Relaxed surfaces of Ir4GeTe7 (R3)

Miller indices refer to the conventional cell with roughly a = 9.1 Å, c = 11.1 Å. A slab's termination, or an adsorbate's site, needn't be the most stable one. Unless it was free, the lattice is the bulk crystal's, which may come from another functional.

A (10-11) slab (2 Ge, 8 Ir and 14 Te atoms), relaxed in RPBE with the first 12 atoms held:
24
Lattice="6.5035 0 0 0.0191 6.5035 0 0 0 25.7526" pbc="T T F"
Te 5.551 1.168 5.881
Te 4.082 4.272 5.904
Ir 3.324 0.235 6.917
Ir 0.034 3.392 6.913
Te 0.897 5.853 7.409
Ge 2.444 2.589 7.485
Te 5.705 2.449 9.108
Te 4.131 5.688 9.114
Ir 3.286 3.266 9.902
Ir 0.035 0.035 9.986
Te 2.447 0.911 10.83
Te 0.917 4.109 10.839
Te 5.709 0.895 12.421
Te 4.092 4.084 12.471
Ir 3.275 0.116 13.267
Ir 0.125 3.282 13.257
Ge 2.442 2.449 13.996
Te 0.926 5.71 14.043
Te 5.684 2.561 15.709
Te 4.092 5.849 15.769
Ir 3.173 3.36 16.23
Ir 0.06 0.122 16.33
Te 2.287 1.129 17.326
Te 0.912 4.307 17.35

A (10-11) slab with H added as an adsorbate (2 Ge, 1 H, 8 Ir and 14 Te atoms), relaxed in RPBE with the first 12 atoms held:
25
Lattice="6.5035 0 0 0.0191 6.5035 0 0 0 25.7526" pbc="T T F"
Te 5.551 1.168 5.881
Te 4.082 4.272 5.904
Ir 3.324 0.235 6.917
Ir 0.034 3.392 6.913
Te 0.897 5.853 7.409
Ge 2.444 2.589 7.485
Te 5.705 2.449 9.108
Te 4.131 5.688 9.114
Ir 3.286 3.266 9.902
Ir 0.035 0.035 9.986
Te 2.447 0.911 10.83
Te 0.917 4.109 10.839
Te 5.702 0.906 12.425
Te 4.098 4.085 12.464
Ir 3.279 0.113 13.269
Ir 0.124 3.286 13.278
Ge 2.451 2.448 13.995
Te 0.919 5.724 14.031
Te 5.683 2.556 15.712
Te 4.068 5.804 15.738
Ir 3.168 3.325 16.24
Ir 0.023 0.093 16.421
Te 2.355 1.064 17.312
Te 0.944 4.265 17.419
H 5.97 0.455 17.886

A (10-11) slab with H added as an adsorbate (2 Ge, 1 H, 8 Ir and 14 Te atoms), relaxed in RPBE with the first 12 atoms held:
25
Lattice="6.5035 0 0 0.0191 6.5035 0 0 0 25.7526" pbc="T T F"
Te 2.29 1.116 5.903
Te 0.916 4.303 5.87
Ir 0.057 0.117 6.902
Ir 3.18 3.357 6.988
Te 5.688 2.556 7.531
Te 4.089 5.845 7.484
Ge 2.456 2.449 9.189
Te 0.918 5.683 9.175
Ir 3.256 0.11 10.004
Ir 0.12 3.267 9.993
Te 5.681 0.9 10.839
Te 4.074 4.062 10.797
Te 2.435 0.883 12.443
Te 0.88 4.1 12.43
Ir 6.489 0.015 13.287
Ir 3.268 3.266 13.325
Te 5.672 2.44 14.101
Te 4.076 5.697 14.113
Ge 2.395 2.562 15.764
Te 0.802 5.811 15.847
Ir 6.448 3.347 16.324
Ir 3.21 0.204 16.438
Te 5.528 1.099 17.352
Te 3.985 4.2 17.399
H 2.655 0.674 17.867

A (10-11) slab with O added as an adsorbate (2 Ge, 8 Ir, 1 O and 14 Te atoms), relaxed in RPBE with the first 12 atoms held:
25
Lattice="6.5035 0 0 0.0191 6.5035 0 0 0 25.7526" pbc="T T F"
Te 2.29 1.116 5.903
Te 0.916 4.303 5.87
Ir 0.057 0.117 6.902
Ir 3.18 3.357 6.988
Te 5.688 2.556 7.531
Te 4.089 5.845 7.484
Ge 2.456 2.449 9.189
Te 0.918 5.683 9.175
Ir 3.256 0.11 10.004
Ir 0.12 3.267 9.993
Te 5.681 0.9 10.839
Te 4.074 4.062 10.797
Te 2.438 0.893 12.419
Te 0.888 4.116 12.421
Ir 6.501 0.031 13.289
Ir 3.281 3.276 13.35
Te 5.678 2.458 14.099
Te 4.091 5.692 14.113
Ge 2.329 2.469 15.701
Te 0.87 5.829 15.816
Ir 3.306 0.177 16.326
Ir 6.438 3.378 16.312
O 2.829 3.285 17.332
Te 5.526 1.175 17.379
Te 4.33 4.537 17.645

A (10-11) slab with O added as an adsorbate (2 Ge, 8 Ir, 1 O and 14 Te atoms), relaxed in RPBE with the first 12 atoms held:
25
Lattice="6.5035 0 0 0.0191 6.5035 0 0 0 25.7526" pbc="T T F"
Te 2.29 1.116 5.903
Te 0.916 4.303 5.87
Ir 0.057 0.117 6.902
Ir 3.18 3.357 6.988
Te 5.688 2.556 7.531
Te 4.089 5.845 7.484
Ge 2.456 2.449 9.189
Te 0.918 5.683 9.175
Ir 3.256 0.11 10.004
Ir 0.12 3.267 9.993
Te 5.681 0.9 10.839
Te 4.074 4.062 10.797
Te 2.459 0.875 12.445
Te 0.885 4.078 12.419
Ir 0.04 0.012 13.245
Ir 3.278 3.25 13.327
Te 5.666 2.43 14.114
Te 4.18 5.643 14.084
Ge 2.356 2.926 15.833
Te 0.907 5.882 15.752
Ir 3.463 0.182 16.329
Ir 6.471 3.484 16.321
O 2.614 1.681 17.259
Te 5.783 1.14 17.388
Te 4.148 4.379 17.352

A (10-11) slab with O added as an adsorbate (2 Ge, 8 Ir, 1 O and 14 Te atoms), relaxed in RPBE with the first 12 atoms held:
25
Lattice="6.5035 0 0 0.0191 6.5035 0 0 0 25.7526" pbc="T T F"
Te 2.29 1.116 5.903
Te 0.916 4.303 5.87
Ir 0.057 0.117 6.902
Ir 3.18 3.357 6.988
Te 5.688 2.556 7.531
Te 4.089 5.845 7.484
Ge 2.456 2.449 9.189
Te 0.918 5.683 9.175
Ir 3.256 0.11 10.004
Ir 0.12 3.267 9.993
Te 5.681 0.9 10.839
Te 4.074 4.062 10.797
Te 2.437 0.877 12.415
Te 0.862 4.091 12.446
Ir 0.009 0.029 13.286
Ir 3.266 3.25 13.293
Te 4.113 5.665 14.084
Te 5.671 2.459 14.181
Ge 2.592 2.435 15.675
Te 0.901 5.816 15.807
Ir 3.355 0.102 16.342
Ir 0.1 3.255 16.538
Te 4.021 4.133 17.295
Te 5.579 0.949 17.477
O 1.212 3.484 17.995
